Relaxed structures from a DFT study of the etch step (*N)2(*NH)Si(NH2) + HF(g) + NH3(g) → (*N)2SiF(NH2)···*NH2 + NH3(g) (HF adding across the Si-N back bond (to *NH), with NH3 as the proton's relay) on β-Si3N4(0001) with 6.0 NH2 and 6.0 NH per nm²

They can include metastable forms and reference structures, such as a clean host or a free molecule. Learned potentials proposed many of the starting structures, and made any amorphous part.

A slab (FH49N70Si45), relaxed in r2SCAN+rVV10 with the first 60 atoms held:
165
Lattice="13.1581 0 0 -6.5791 11.3953 0 0 0 25" pbc="T T F"
H 10.907 0.976 6
H 6.859 1.361 6
H 1.971 1.461 6
H 4.328 4.775 6
H 0.28 5.159 6
H 8.55 5.26 6
H -2.251 8.573 6
H 6.859 8.958 6
H 1.971 9.058 6
H 4.546 1.866 6.36
H -0.657 2.727 6.36
H 9.269 3.005 6.359
H -2.033 5.664 6.36
H 5.922 6.525 6.36
H 2.689 6.803 6.359
H 4.546 9.463 6.36
H -0.657 10.323 6.36
H -3.89 10.602 6.359
N 8.772 0 7.197
Si 10.487 0.212 7.197
Si 7.731 1.379 7.197
Si 1.52 2.207 7.197
N -0.203 2.392 7.197
N 4.609 2.426 7.197
N 8.752 2.779 7.197
N 2.193 3.798 7.197
Si 3.908 4.011 7.197
Si 1.152 5.177 7.197
Si 8.099 6.006 7.197
N -1.97 6.225 7.197
N 6.376 6.191 7.197
N 2.173 6.577 7.197
N -4.386 7.597 7.197
Si -2.672 7.809 7.197
Si 7.731 8.975 7.197
Si 1.52 9.804 7.197
N -0.203 9.989 7.197
N 4.609 10.023 7.197
N -4.406 10.375 7.197
N 4.386 0 8.649
N 10.985 1.02 8.649
N 1.97 1.372 8.649
N 6.783 1.406 8.649
Si 5.059 1.591 8.649
Si -1.152 2.42 8.649
Si 9.251 3.586 8.649
N -2.193 3.799 8.649
N 4.406 4.818 8.649
N 0.203 5.205 8.649
N 8.549 5.171 8.649
Si -1.52 5.389 8.649
Si 5.427 6.218 8.649
Si 2.672 7.384 8.649
N 4.386 7.597 8.649
N -2.173 8.617 8.649
N 1.97 8.969 8.649
N 6.782 9.003 8.649
Si 5.059 9.188 8.649
Si -1.152 10.017 8.649
Si -3.908 11.183 8.649
N 8.772 -0.001 10.125
Si 10.491 0.199 10.102
Si 7.74 1.388 10.099
Si 1.508 2.211 10.094
N -0.218 2.388 10.096
N 4.614 2.414 10.096
N 8.758 2.794 10.095
N 2.191 3.8 10.124
Si 3.911 4.004 10.104
Si 1.157 5.191 10.107
Si 8.083 6.007 10.101
N -1.96 6.209 10.097
N 6.359 6.192 10.096
N 2.18 6.593 10.095
N -4.386 7.598 10.13
Si -2.664 7.794 10.101
Si 7.738 8.987 10.103
Si 1.508 9.804 10.101
N -0.218 9.987 10.093
N 4.619 10.011 10.095
N -4.396 10.389 10.096
N 1.966 1.378 11.547
Si 5.078 1.584 11.547
N 10.977 1.005 11.557
N 6.797 1.408 11.553
Si -1.171 2.404 11.55
Si 9.244 3.606 11.554
N 4.4 4.807 11.556
N 0.22 5.217 11.564
N 8.532 5.179 11.556
Si -1.496 5.383 11.56
Si 5.412 6.207 11.558
Si 2.668 7.402 11.558
N -2.169 8.599 11.555
N 1.955 8.977 11.555
N 6.798 9.026 11.56
Si 5.076 9.189 11.56
Si -1.159 10 11.553
Si -3.905 11.197 11.554
N -2.188 11.391 11.649
N -2.194 3.797 11.652
N 4.387 7.602 11.65
N -0.154 2.383 12.922
N 4.574 2.467 12.919
N 8.743 2.734 12.937
N -2.022 6.246 12.94
N 6.421 6.217 12.936
N 2.166 6.535 12.937
N -0.155 10.012 12.936
N 4.57 10.06 12.942
Si 10.478 0.234 13.031
Si 7.727 1.364 13.012
Si 1.54 2.239 12.982
Si 3.906 4.04 13.037
Si 1.145 5.171 13.047
Si 8.114 6.013 13.018
Si -2.681 7.819 13.017
Si 7.722 8.965 13.024
Si 1.542 9.803 13.022
N -4.393 10.331 12.952
N 8.768 0.001 13.181
N 2.198 3.803 13.16
N -4.386 7.604 13.181
H 9.502 2.686 13.617
H -2.458 5.617 13.614
H 2.899 6.518 13.644
H 6.067 6.871 13.633
H 4.169 9.426 13.633
H -3.606 10.22 13.594
H -0.523 10.652 13.635
H 4.597 1.89 13.748
H -0.574 2.871 13.705
H 1.754 0.386 14.391
N 10.872 1.133 14.448
N 6.738 1.34 14.446
N 8.685 5.186 14.425
N -2.238 8.727 14.425
N 6.727 8.901 14.433
N 2.095 8.978 14.432
N 1.862 1.394 14.503
N 4.337 4.883 14.458
N 0.267 5.221 14.519
H 8.383 4.233 14.563
H 5.304 5.113 14.625
H -0.548 5.815 14.552
H 1.769 8.038 14.602
H -1.25 8.886 14.564
H 6.067 9.65 14.582
H 6.317 2.221 14.71
H 11.815 1.326 14.753
H 2.77 1.579 14.914
H 0.134 4.375 15.06
H 10.289 0.926 15.246
H 7.225 0.954 15.244
H 3.824 4.638 15.305
H 8.627 5.719 15.282
H -2.666 8.382 15.274
H 7.218 8.668 15.285
H 2.102 9.528 15.279
H 0.903 1.929 15.373
F 0.156 2.402 15.955
H 1.848 5.081 16.324
N 2.383 4.37 16.818
H 1.74 3.589 16.912
H 2.56 4.723 17.751

A slab (FH49N70Si45), relaxed in r2SCAN+rVV10 with the first 60 atoms held:
165
Lattice="13.1581 0 0 -6.5791 11.3953 0 0 0 25" pbc="T T F"
H 10.907 0.976 6
H 6.859 1.361 6
H 1.971 1.461 6
H 4.328 4.775 6
H 0.28 5.159 6
H 8.55 5.26 6
H -2.251 8.573 6
H 6.859 8.958 6
H 1.971 9.058 6
H 4.546 1.866 6.36
H -0.657 2.727 6.36
H 9.269 3.005 6.359
H -2.033 5.664 6.36
H 5.922 6.525 6.36
H 2.689 6.803 6.359
H 4.546 9.463 6.36
H -0.657 10.323 6.36
H -3.89 10.602 6.359
N 8.772 0 7.197
Si 10.487 0.212 7.197
Si 7.731 1.379 7.197
Si 1.52 2.207 7.197
N -0.203 2.392 7.197
N 4.609 2.426 7.197
N 8.752 2.779 7.197
N 2.193 3.798 7.197
Si 3.908 4.011 7.197
Si 1.152 5.177 7.197
Si 8.099 6.006 7.197
N -1.97 6.225 7.197
N 6.376 6.191 7.197
N 2.173 6.577 7.197
N -4.386 7.597 7.197
Si -2.672 7.809 7.197
Si 7.731 8.975 7.197
Si 1.52 9.804 7.197
N -0.203 9.989 7.197
N 4.609 10.023 7.197
N -4.406 10.375 7.197
N 4.386 0 8.649
N 10.985 1.02 8.649
N 1.97 1.372 8.649
N 6.783 1.406 8.649
Si 5.059 1.591 8.649
Si -1.152 2.42 8.649
Si 9.251 3.586 8.649
N -2.193 3.799 8.649
N 4.406 4.818 8.649
N 0.203 5.205 8.649
N 8.549 5.171 8.649
Si -1.52 5.389 8.649
Si 5.427 6.218 8.649
Si 2.672 7.384 8.649
N 4.386 7.597 8.649
N -2.173 8.617 8.649
N 1.97 8.969 8.649
N 6.782 9.003 8.649
Si 5.059 9.188 8.649
Si -1.152 10.017 8.649
Si -3.908 11.183 8.649
N 8.776 -0.001 10.127
Si 10.496 0.201 10.102
Si 7.742 1.386 10.099
Si 1.507 2.209 10.102
N -0.219 2.389 10.096
N 4.616 2.414 10.096
N 8.758 2.792 10.094
N 2.192 3.799 10.123
Si 3.911 4.003 10.103
Si 1.158 5.187 10.102
Si 8.083 6.007 10.101
N -1.963 6.21 10.093
N 6.358 6.191 10.095
N 2.18 6.591 10.098
N 8.771 7.597 10.131
Si -2.666 7.796 10.1
Si 7.738 8.989 10.102
Si 1.509 9.805 10.103
N -0.217 9.987 10.095
N 4.619 10.01 10.095
N -4.399 10.392 10.097
Si 5.08 1.579 11.544
N 10.989 1.002 11.559
N 1.96 1.386 11.559
N 6.8 1.4 11.553
Si -1.16 2.407 11.561
Si 9.246 3.602 11.554
N 10.964 3.796 11.648
N 4.4 4.806 11.556
N 0.215 5.21 11.553
N 8.528 5.174 11.555
Si -1.504 5.382 11.552
Si 5.411 6.205 11.555
Si 2.667 7.402 11.558
N -2.17 8.597 11.554
N 1.956 8.978 11.558
N 6.795 9.02 11.556
Si 5.076 9.186 11.556
Si -1.163 10 11.553
Si -3.913 11.205 11.558
N -2.191 11.391 11.649
N 4.386 7.6 11.651
N -0.156 2.417 12.945
N 4.592 2.466 12.914
N 8.749 2.725 12.936
N -2.037 6.245 12.927
N 6.422 6.229 12.935
N 2.155 6.531 12.933
N -0.159 10.003 12.938
N 4.564 10.051 12.94
N -4.402 10.321 12.938
Si 10.476 0.227 13.023
Si 7.729 1.358 13.013
Si 1.538 2.225 13.028
Si 3.907 4.023 13.034
Si 1.136 5.16 13.026
Si 8.116 6.011 13.016
Si -2.685 7.823 13.015
Si 7.723 8.963 13.019
Si 1.535 9.795 13.029
N 2.205 3.809 13.17
N -4.389 7.6 13.184
N 2.19 11.387 13.187
H 9.506 2.677 13.617
H -0.488 3.091 13.635
H -2.464 5.613 13.604
H 6.093 6.919 13.61
H 4.156 9.412 13.622
H -3.654 10.278 13.628
H -0.534 10.627 13.647
H 2.749 6.695 13.736
H 4.638 1.903 13.752
N 10.905 1.133 14.428
H 5.435 5.034 14.444
N 0.113 5.096 14.411
N 8.677 5.178 14.422
H -0.597 5.817 14.424
N -2.236 8.714 14.431
N 6.721 8.893 14.426
H 1.478 0.47 14.525
N 6.742 1.341 14.451
N 1.87 1.406 14.524
N 4.486 4.686 14.517
N 2.085 8.984 14.451
H 11.876 1.365 14.577
H 8.386 4.221 14.554
H -1.247 8.854 14.583
H 6.052 9.636 14.567
H 6.341 2.231 14.719
H 1.716 8.085 14.723
H 2.852 1.297 14.751
H 3.916 5.38 14.99
H 7.235 0.949 15.243
H 10.456 0.839 15.284
H 0.649 5.147 15.269
H 8.621 5.706 15.281
H -2.679 8.37 15.273
H 7.21 8.667 15.281
H 2.197 9.577 15.261
H 1.994 3.031 16.042
H 3.526 3.554 16.224
F 2.355 6.053 16.216
H 2.39 5.034 16.45
N 2.587 3.637 16.614
H 2.584 3.29 17.565

A slab (FH49N70Si45), relaxed in r2SCAN+rVV10 with the first 60 atoms held:
165
Lattice="13.1581 0 0 -6.5791 11.3953 0 0 0 25" pbc="T T F"
H 10.907 0.976 6
H 6.859 1.361 6
H 1.971 1.461 6
H 4.328 4.775 6
H 0.28 5.159 6
H 8.55 5.26 6
H -2.251 8.573 6
H 6.859 8.958 6
H 1.971 9.058 6
H 4.546 1.866 6.36
H -0.657 2.727 6.36
H 9.269 3.005 6.359
H -2.033 5.664 6.36
H 5.922 6.525 6.36
H 2.689 6.803 6.359
H 4.546 9.463 6.36
H -0.657 10.323 6.36
H -3.89 10.602 6.359
N 8.772 0 7.197
Si 10.487 0.212 7.197
Si 7.731 1.379 7.197
Si 1.52 2.207 7.197
N -0.203 2.392 7.197
N 4.609 2.426 7.197
N 8.752 2.779 7.197
N 2.193 3.798 7.197
Si 3.908 4.011 7.197
Si 1.152 5.177 7.197
Si 8.099 6.006 7.197
N -1.97 6.225 7.197
N 6.376 6.191 7.197
N 2.173 6.577 7.197
N -4.386 7.597 7.197
Si -2.672 7.809 7.197
Si 7.731 8.975 7.197
Si 1.52 9.804 7.197
N -0.203 9.989 7.197
N 4.609 10.023 7.197
N -4.406 10.375 7.197
N 4.386 0 8.649
N 10.985 1.02 8.649
N 1.97 1.372 8.649
N 6.783 1.406 8.649
Si 5.059 1.591 8.649
Si -1.152 2.42 8.649
Si 9.251 3.586 8.649
N -2.193 3.799 8.649
N 4.406 4.818 8.649
N 0.203 5.205 8.649
N 8.549 5.171 8.649
Si -1.52 5.389 8.649
Si 5.427 6.218 8.649
Si 2.672 7.384 8.649
N 4.386 7.597 8.649
N -2.173 8.617 8.649
N 1.97 8.969 8.649
N 6.782 9.003 8.649
Si 5.059 9.188 8.649
Si -1.152 10.017 8.649
Si -3.908 11.183 8.649
N 8.772 -0.001 10.125
Si 10.491 0.2 10.102
Si 7.74 1.388 10.099
Si 1.508 2.211 10.094
N -0.218 2.388 10.096
N 4.614 2.415 10.096
N 8.758 2.794 10.095
N 2.191 3.799 10.124
Si 3.911 4.004 10.104
Si 1.157 5.192 10.107
Si 8.083 6.008 10.101
N -1.96 6.209 10.097
N 6.359 6.191 10.096
N 2.18 6.593 10.095
N -4.386 7.598 10.129
Si -2.665 7.794 10.101
Si 7.738 8.987 10.103
Si 1.508 9.805 10.101
N -0.217 9.986 10.093
N 4.619 10.011 10.095
N -4.396 10.389 10.096
N 1.966 1.378 11.546
Si 5.078 1.584 11.548
N 10.977 1.005 11.557
N 6.797 1.408 11.553
Si -1.171 2.404 11.55
Si 9.244 3.607 11.555
N 4.4 4.807 11.556
N 0.22 5.217 11.565
N 8.532 5.18 11.556
Si -1.496 5.383 11.561
Si 5.412 6.207 11.558
Si 2.668 7.402 11.558
N -2.169 8.599 11.556
N 1.955 8.977 11.555
N 6.798 9.026 11.56
Si 5.076 9.189 11.56
Si -1.159 10 11.553
Si -3.905 11.196 11.553
N -2.188 11.391 11.649
N 10.964 3.797 11.652
N 4.387 7.602 11.651
N -0.154 2.382 12.922
N 4.574 2.467 12.919
N 8.743 2.735 12.937
N -2.022 6.246 12.941
N 6.421 6.216 12.937
N 2.165 6.535 12.937
N -0.154 10.013 12.936
N 4.571 10.06 12.942
Si 10.479 0.234 13.032
Si 7.727 1.364 13.012
Si 1.539 2.239 12.98
Si 3.905 4.04 13.037
Si 1.144 5.172 13.048
Si 8.114 6.013 13.019
Si -2.681 7.819 13.017
Si 7.722 8.965 13.024
Si 1.542 9.803 13.022
N -4.392 10.33 12.952
N 8.768 0.001 13.18
N 2.197 3.803 13.159
N -4.386 7.604 13.18
H 9.502 2.686 13.617
H -2.458 5.617 13.615
H 2.897 6.52 13.646
H 6.066 6.868 13.636
H 4.171 9.427 13.633
H -3.603 10.216 13.592
H -0.521 10.656 13.634
H 4.596 1.891 13.748
H -0.573 2.868 13.706
H 1.762 0.383 14.382
N 10.87 1.134 14.448
N 6.738 1.338 14.446
N 8.685 5.187 14.426
N -2.238 8.729 14.423
N 6.728 8.902 14.433
N 2.095 8.98 14.433
N 1.862 1.391 14.501
N 4.336 4.882 14.459
N 0.268 5.219 14.521
H 8.384 4.233 14.564
H 5.304 5.106 14.627
H -0.547 5.812 14.56
H 1.767 8.04 14.604
H -1.251 8.894 14.561
H 6.067 9.652 14.58
H 6.317 2.219 14.712
H 11.812 1.327 14.758
H 2.767 1.582 14.916
H 0.142 4.374 15.064
H 7.225 0.95 15.243
H 10.283 0.929 15.244
H 3.827 4.62 15.305
H 8.628 5.72 15.282
H -2.665 8.387 15.274
H 7.221 8.676 15.286
H 2.103 9.532 15.278
H 0.906 1.911 15.363
F 0.151 2.385 15.949
H 1.885 5.07 16.364
N 2.388 4.311 16.818
H 1.713 3.552 16.868
H 2.575 4.605 17.77

A slab (FH49N70Si45), relaxed in r2SCAN+rVV10 with the first 60 atoms held:
165
Lattice="13.1581 0 0 -6.5791 11.3953 0 0 0 25" pbc="T T F"
H 10.907 0.976 6
H 6.859 1.361 6
H 1.971 1.461 6
H 4.328 4.775 6
H 0.28 5.159 6
H 8.55 5.26 6
H -2.251 8.573 6
H 6.859 8.958 6
H 1.971 9.058 6
H 4.546 1.866 6.36
H -0.657 2.727 6.36
H 9.269 3.005 6.359
H -2.033 5.664 6.36
H 5.922 6.525 6.36
H 2.689 6.803 6.359
H 4.546 9.463 6.36
H -0.657 10.323 6.36
H -3.89 10.602 6.359
N 8.772 0 7.197
Si 10.487 0.212 7.197
Si 7.731 1.379 7.197
Si 1.52 2.207 7.197
N -0.203 2.392 7.197
N 4.609 2.426 7.197
N 8.752 2.779 7.197
N 2.193 3.798 7.197
Si 3.908 4.011 7.197
Si 1.152 5.177 7.197
Si 8.099 6.006 7.197
N -1.97 6.225 7.197
N 6.376 6.191 7.197
N 2.173 6.577 7.197
N -4.386 7.597 7.197
Si -2.672 7.809 7.197
Si 7.731 8.975 7.197
Si 1.52 9.804 7.197
N -0.203 9.989 7.197
N 4.609 10.023 7.197
N -4.406 10.375 7.197
N 4.386 0 8.649
N 10.985 1.02 8.649
N 1.97 1.372 8.649
N 6.783 1.406 8.649
Si 5.059 1.591 8.649
Si -1.152 2.42 8.649
Si 9.251 3.586 8.649
N -2.193 3.799 8.649
N 4.406 4.818 8.649
N 0.203 5.205 8.649
N 8.549 5.171 8.649
Si -1.52 5.389 8.649
Si 5.427 6.218 8.649
Si 2.672 7.384 8.649
N 4.386 7.597 8.649
N -2.173 8.617 8.649
N 1.97 8.969 8.649
N 6.782 9.003 8.649
Si 5.059 9.188 8.649
Si -1.152 10.017 8.649
Si -3.908 11.183 8.649
Si 10.494 0.199 10.101
Si 7.74 1.388 10.1
Si 1.506 2.207 10.103
N -0.22 2.39 10.094
N 4.616 2.414 10.094
N 8.759 2.792 10.094
N 2.191 3.797 10.126
Si 3.912 4.001 10.104
Si 1.159 5.188 10.102
Si 8.084 6.007 10.102
N -1.963 6.212 10.094
N 6.36 6.189 10.096
N 2.18 6.59 10.094
N -4.387 7.597 10.13
Si -2.666 7.797 10.101
Si 7.738 8.988 10.102
Si 1.507 9.804 10.102
N -0.219 9.988 10.095
N 4.619 10.01 10.095
N -4.396 10.389 10.096
N 2.194 11.394 10.13
Si 5.079 1.588 11.55
N 10.987 1.003 11.556
N 1.947 1.374 11.56
N 6.798 1.413 11.554
Si -1.166 2.409 11.553
Si 9.245 3.603 11.555
N -2.195 3.799 11.648
N 4.407 4.8 11.558
N 0.214 5.219 11.556
N 8.531 5.176 11.556
Si -1.504 5.386 11.555
Si 5.415 6.202 11.559
Si 2.67 7.399 11.555
N 4.389 7.597 11.646
N -2.168 8.599 11.556
N 1.953 8.973 11.556
N 6.797 9.022 11.558
Si 5.076 9.183 11.556
Si -1.162 10.004 11.556
Si -3.911 11.2 11.558
N 4.388 0.001 11.654
N -0.161 2.421 12.935
N 4.581 2.468 12.928
N 8.752 2.725 12.937
N -2.018 6.248 12.938
N 6.419 6.208 12.941
N 2.18 6.524 12.935
N -0.156 10.015 12.938
N 4.56 10.049 12.937
N -4.39 10.315 12.946
Si 10.474 0.226 13.017
Si 7.725 1.363 13.017
Si 1.534 2.221 13.022
Si 3.897 4.036 13.034
Si 1.145 5.165 13.019
Si 8.113 6.005 13.021
Si -2.683 7.819 13.016
Si 7.723 8.958 13.022
Si 1.539 9.801 13.021
N 2.193 3.801 13.162
N 8.771 7.595 13.182
N 2.19 11.394 13.185
H 9.505 2.687 13.623
H -0.504 3.093 13.62
H -2.432 5.616 13.624
H 2.936 6.475 13.619
H 6.067 6.864 13.636
H 4.146 9.416 13.62
H -3.603 10.21 13.589
H -0.503 10.681 13.626
H 4.341 1.829 13.675
N 10.924 1.125 14.429
N 6.73 1.312 14.437
N 0.167 5.129 14.448
N 8.678 5.176 14.431
N -2.244 8.728 14.423
N 6.721 8.889 14.427
N 2.102 8.974 14.428
H 1.93 0.388 14.453
N 1.914 1.399 14.501
N 4.3 4.902 14.456
H -0.491 5.895 14.516
H 11.915 1.287 14.551
H 6.167 2.13 14.625
H 8.355 4.228 14.564
H 1.81 8.018 14.568
H -1.261 8.916 14.56
H 6.057 9.638 14.562
H 5.259 5.123 14.671
H 2.68 1.758 15.053
H 10.506 0.772 15.279
H 7.238 1.037 15.266
H 3.731 4.722 15.276
H 0.766 5.104 15.27
H 8.594 5.713 15.283
H -2.677 8.402 15.276
H 7.214 8.674 15.282
H 2.055 9.506 15.285
H 0.643 2.126 15.904
H -0.474 3.316 16.127
N 0.282 2.811 16.58
H 1.406 3.727 16.735
F 2.19 4.389 16.702
H -0.077 2.334 17.397

A slab (FH46N69Si45), relaxed in r2SCAN+rVV10 with the first 60 atoms held:
161
Lattice="13.1581 0 0 -6.5791 11.3953 0 0 0 25" pbc="T T F"
H 10.907 0.976 6
H 6.859 1.361 6
H 1.971 1.461 6
H 4.328 4.775 6
H 0.28 5.159 6
H 8.55 5.26 6
H -2.251 8.573 6
H 6.859 8.958 6
H 1.971 9.058 6
H 4.546 1.866 6.36
H -0.657 2.727 6.36
H 9.269 3.005 6.359
H -2.033 5.664 6.36
H 5.922 6.525 6.36
H 2.689 6.803 6.359
H 4.546 9.463 6.36
H -0.657 10.323 6.36
H -3.89 10.602 6.359
N 8.772 0 7.197
Si 10.487 0.212 7.197
Si 7.731 1.379 7.197
Si 1.52 2.207 7.197
N -0.203 2.392 7.197
N 4.609 2.426 7.197
N 8.752 2.779 7.197
N 2.193 3.798 7.197
Si 3.908 4.011 7.197
Si 1.152 5.177 7.197
Si 8.099 6.006 7.197
N -1.97 6.225 7.197
N 6.376 6.191 7.197
N 2.173 6.577 7.197
N -4.386 7.597 7.197
Si -2.672 7.809 7.197
Si 7.731 8.975 7.197
Si 1.52 9.804 7.197
N -0.203 9.989 7.197
N 4.609 10.023 7.197
N -4.406 10.375 7.197
N 4.386 0 8.649
N 10.985 1.02 8.649
N 1.97 1.372 8.649
N 6.783 1.406 8.649
Si 5.059 1.591 8.649
Si -1.152 2.42 8.649
Si 9.251 3.586 8.649
N -2.193 3.799 8.649
N 4.406 4.818 8.649
N 0.203 5.205 8.649
N 8.549 5.171 8.649
Si -1.52 5.389 8.649
Si 5.427 6.218 8.649
Si 2.672 7.384 8.649
N 4.386 7.597 8.649
N -2.173 8.617 8.649
N 1.97 8.969 8.649
N 6.782 9.003 8.649
Si 5.059 9.188 8.649
Si -1.152 10.017 8.649
Si -3.908 11.183 8.649
Si 10.503 0.193 10.107
Si 7.738 1.382 10.099
Si 1.518 2.193 10.139
N -0.221 2.406 10.109
N 4.62 2.414 10.09
N 8.754 2.787 10.09
N 2.191 3.79 10.118
Si 3.909 3.995 10.097
Si 1.159 5.177 10.096
Si 8.073 6.011 10.101
N -1.967 6.22 10.081
N 6.349 6.18 10.102
N 2.175 6.586 10.09
N 8.769 7.596 10.131
Si -2.669 7.803 10.099
Si 7.742 8.992 10.104
Si 1.508 9.799 10.104
N -0.213 9.989 10.091
N 4.628 10.007 10.101
N -4.39 10.384 10.087
N 2.203 11.392 10.14
Si 5.079 1.586 11.548
Si -1.228 2.45 11.505
Si 9.211 3.615 11.541
N 0.202 5.196 11.545
Si -1.513 5.406 11.535
Si -1.163 10.002 11.549
N 4.397 0.002 11.621
N 11.007 1.001 11.581
N 1.918 1.353 11.598
N 6.803 1.42 11.555
N 10.922 3.829 11.598
N 4.382 4.781 11.563
N 8.499 5.177 11.559
Si 5.398 6.177 11.567
Si 2.67 7.389 11.55
N 4.388 7.584 11.642
N -2.146 8.581 11.553
N 1.949 8.963 11.558
N 6.811 9.019 11.566
Si 5.091 9.165 11.558
Si -3.905 11.192 11.556
N 4.564 2.433 12.934
N 8.756 2.718 12.925
N -2.032 6.242 12.925
N 2.187 6.489 12.921
N -0.158 10.02 12.933
N 4.547 10.014 12.933
N -4.272 10.226 12.897
Si 10.477 0.182 13.027
Si 7.723 1.357 13.019
N -0.325 2.63 13.039
Si 3.798 3.962 12.996
Si 1.169 5.122 12.993
Si 8.093 6.001 13.029
N 6.398 6.202 12.957
Si -2.689 7.82 13.016
Si 7.755 8.967 13.026
Si 1.533 9.797 13.019
N 2.099 3.69 13.132
Si 1.392 1.959 13.191
N 8.769 7.572 13.199
N 2.192 11.392 13.186
H -0.43 3.587 13.408
F 0.456 0.522 13.535
H 4.121 1.781 13.581
H -2.438 5.604 13.606
H 2.946 6.433 13.601
H 6.062 6.893 13.628
H 4.137 9.379 13.615
H -3.559 10.245 13.619
H -0.505 10.687 13.62
H -0.919 2.092 13.699
H 9.428 2.84 13.672
N 6.73 1.308 14.427
N 4.237 4.884 14.402
N 0.131 5.113 14.384
N 8.644 5.146 14.438
N -2.206 8.68 14.439
N 6.742 8.912 14.426
N 2.09 8.954 14.419
N 11.027 0.988 14.474
H 6.028 2.025 14.541
H 5.217 5.093 14.531
H -0.494 5.893 14.527
H 1.796 7.996 14.539
H 6.124 9.703 14.538
H 8.202 4.256 14.622
H -1.219 8.864 14.551
N 2.247 1.604 14.659
H 11.886 0.611 14.857
H 2.045 0.762 15.171
H 10.337 1.109 15.2
H 2.701 2.316 15.205
H 0.558 4.792 15.241
H 7.181 1.058 15.294
H 3.795 4.615 15.268
H 8.621 5.724 15.269
H -2.617 8.333 15.294
H 7.252 8.733 15.28
H 2.046 9.473 15.285

A slab (FH46N69Si45), relaxed in r2SCAN+rVV10 with the first 60 atoms held:
161
Lattice="13.1581 0 0 -6.5791 11.3953 0 0 0 25" pbc="T T F"
H 10.907 0.976 6
H 6.859 1.361 6
H 1.971 1.461 6
H 4.328 4.775 6
H 0.28 5.159 6
H 8.55 5.26 6
H -2.251 8.573 6
H 6.859 8.958 6
H 1.971 9.058 6
H 4.546 1.866 6.36
H -0.657 2.727 6.36
H 9.269 3.005 6.359
H -2.033 5.664 6.36
H 5.922 6.525 6.36
H 2.689 6.803 6.359
H 4.546 9.463 6.36
H -0.657 10.323 6.36
H -3.89 10.602 6.359
N 8.772 0 7.197
Si 10.487 0.212 7.197
Si 7.731 1.379 7.197
Si 1.52 2.207 7.197
N -0.203 2.392 7.197
N 4.609 2.426 7.197
N 8.752 2.779 7.197
N 2.193 3.798 7.197
Si 3.908 4.011 7.197
Si 1.152 5.177 7.197
Si 8.099 6.006 7.197
N -1.97 6.225 7.197
N 6.376 6.191 7.197
N 2.173 6.577 7.197
N -4.386 7.597 7.197
Si -2.672 7.809 7.197
Si 7.731 8.975 7.197
Si 1.52 9.804 7.197
N -0.203 9.989 7.197
N 4.609 10.023 7.197
N -4.406 10.375 7.197
N 4.386 0 8.649
N 10.985 1.02 8.649
N 1.97 1.372 8.649
N 6.783 1.406 8.649
Si 5.059 1.591 8.649
Si -1.152 2.42 8.649
Si 9.251 3.586 8.649
N -2.193 3.799 8.649
N 4.406 4.818 8.649
N 0.203 5.205 8.649
N 8.549 5.171 8.649
Si -1.52 5.389 8.649
Si 5.427 6.218 8.649
Si 2.672 7.384 8.649
N 4.386 7.597 8.649
N -2.173 8.617 8.649
N 1.97 8.969 8.649
N 6.782 9.003 8.649
Si 5.059 9.188 8.649
Si -1.152 10.017 8.649
Si -3.908 11.183 8.649
Si 10.505 0.192 10.104
Si 7.75 1.37 10.088
Si 1.512 2.184 10.15
N -0.22 2.4 10.093
N 4.624 2.424 10.087
N 8.757 2.783 10.085
N 2.188 3.781 10.136
Si 3.904 4.004 10.101
Si 1.16 5.172 10.1
Si 8.074 6.012 10.099
N -1.953 6.224 10.088
N 6.35 6.188 10.1
N 2.173 6.584 10.091
N -4.387 7.597 10.129
Si -2.666 7.805 10.102
Si 7.743 8.991 10.102
Si 1.506 9.795 10.104
N -0.217 9.989 10.095
N 4.631 10.009 10.102
N -4.389 10.387 10.095
N 2.211 11.382 10.125
N 6.82 1.375 11.532
Si 5.109 1.608 11.537
Si -1.223 2.448 11.485
Si 9.213 3.612 11.537
Si -1.504 5.402 11.543
N 4.397 0.026 11.647
N 11.007 1.001 11.576
N 1.903 1.343 11.622
N 10.925 3.827 11.6
N 4.347 4.83 11.551
N 0.215 5.174 11.558
N 8.505 5.176 11.551
Si 5.396 6.198 11.561
Si 2.667 7.381 11.557
N -2.166 8.603 11.556
N 1.947 8.956 11.558
N 6.804 9.008 11.561
Si 5.088 9.179 11.562
Si -1.168 10.017 11.556
Si -3.903 11.196 11.566
N 4.383 7.603 11.658
N -0.254 2.573 12.941
N 4.776 2.569 12.895
N 8.742 2.719 12.915
N 6.402 6.199 12.944
N -2.018 6.251 12.927
N 2.185 6.475 12.929
N -0.166 10.002 12.943
N -4.359 10.266 12.917
Si 10.453 0.21 13.034
Si 7.719 1.353 13.005
Si 3.873 4.004 13.019
Si 1.179 5.099 13.014
Si 8.096 5.993 13.022
Si -2.685 7.826 13.019
Si 7.741 8.94 13.021
Si 1.526 9.787 13.017
N 4.596 10.062 12.951
N 2.16 3.686 13.229
N 8.772 7.569 13.186
N 2.179 11.379 13.157
Si 1.587 1.986 13.264
H -0.379 3.509 13.357
H 4.512 1.938 13.643
H -0.786 2.051 13.64
H 9.445 2.791 13.643
H -2.435 5.615 13.606
H 2.939 6.44 13.616
H 6.059 6.866 13.635
H 4.188 9.425 13.636
H -0.52 10.659 13.636
H -3.682 10.337 13.67
H 0.109 0.291 13.89
F 2.943 1.454 14.143
N 0.707 0.918 14.423
N 6.773 1.289 14.449
N 4.272 4.921 14.435
N 0.128 5.055 14.385
N 8.655 5.15 14.429
N -2.233 8.691 14.443
N 6.746 8.861 14.435
N 2.108 8.958 14.413
N 10.877 1.057 14.484
H -0.525 5.812 14.527
H 8.256 4.239 14.605
H 5.25 5.111 14.6
H 1.813 8.004 14.559
H -1.25 8.872 14.586
H 6.077 9.595 14.607
H 6.199 2.076 14.705
H 1.353 0.302 14.896
H 11.769 0.942 14.956
H 10.129 1.152 15.155
H 0.527 4.708 15.244
H 7.232 0.884 15.251
H 3.812 4.591 15.273
H 8.636 5.715 15.267
H -2.675 8.368 15.292
H 7.252 8.629 15.278
H 2.103 9.487 15.273
